Relaxed point defects in Hf2AuN (P63/mmc)

Each is one defect in a periodic cell, named by the atoms that it adds and removes. Nearby atoms may have rearranged, and its site needn't be the most stable one. Unless it was free, the lattice is the bulk crystal's, which may come from another functional.

One interstitial Be atom (Au18BeHf36N18), relaxed in r2SCAN with the lattice free:
73
Lattice="4.8824 8.4566 0 4.8824 -8.4566 0 0 0 -13.8766" pbc="T T T"
Hf 4.884 -4.657 -12.739
Hf 3.275 -1.87 -12.739
Hf 6.493 -1.87 -12.739
Hf 4.884 0.947 -12.644
Hf 1.613 0.95 -12.638
Hf 8.155 0.95 -12.638
Hf 3.246 3.785 -12.644
Hf 6.522 3.785 -12.644
Hf 4.884 6.616 -12.638
Be 4.884 -8.437 -10.434
Au 4.884 -6.227 -10.434
Au 3.315 -3.705 -10.434
Au 6.453 -3.705 -10.434
Au 1.915 -1.085 -10.434
Au 7.852 -1.085 -10.434
Au 4.884 -0.987 -10.434
Au 3.274 1.909 -10.434
Au 6.494 1.909 -10.434
Au 4.884 4.698 -10.434
Hf 4.884 0.947 -8.223
Hf 1.613 0.95 -8.23
Hf 8.155 0.95 -8.23
Hf 3.246 3.785 -8.223
Hf 6.522 3.785 -8.223
Hf 4.884 6.616 -8.23
Hf 4.884 -4.657 -8.129
Hf 3.275 -1.87 -8.129
Hf 6.493 -1.87 -8.129
N 4.884 -8.437 -6.966
N 3.243 -5.614 -6.955
N 1.626 -2.812 -6.955
N 3.266 0.03 -6.955
N 6.501 0.03 -6.955
N 1.643 2.843 -6.955
N 4.884 2.839 -6.98
N 3.26 5.644 -6.955
N 4.884 -2.799 -6.872
Hf 4.884 -6.572 -5.727
Hf 3.244 -3.746 -5.664
Hf 6.524 -3.746 -5.664
Hf 1.616 -0.912 -5.727
Hf 4.884 -0.905 -5.664
Hf 8.152 -0.912 -5.727
Hf 3.251 1.896 -5.73
Hf 6.517 1.896 -5.73
Hf 4.884 4.725 -5.73
Au 4.884 -4.728 -3.496
Au 3.213 -1.834 -3.496
Au 6.555 -1.834 -3.496
Au 1.633 0.962 -3.496
Au 4.884 1.012 -3.496
Au 8.135 0.962 -3.496
Au 3.302 3.752 -3.496
Au 6.466 3.752 -3.496
Au 4.884 6.593 -3.496
Hf 4.884 -6.572 -1.265
Hf 3.244 -3.746 -1.327
Hf 6.524 -3.746 -1.327
Hf 1.616 -0.912 -1.265
Hf 4.884 -0.905 -1.327
Hf 8.152 -0.912 -1.265
Hf 3.251 1.896 -1.261
Hf 6.517 1.896 -1.261
Hf 4.884 4.725 -1.261
N 4.884 -2.799 -0.119
N 4.884 -8.437 -0.025
N 3.243 -5.614 -0.037
N 1.626 -2.812 -0.037
N 3.266 0.03 -0.037
N 6.501 0.03 -0.037
N 1.643 2.843 -0.037
N 4.884 2.839 -0.011
N 3.26 5.644 -0.037
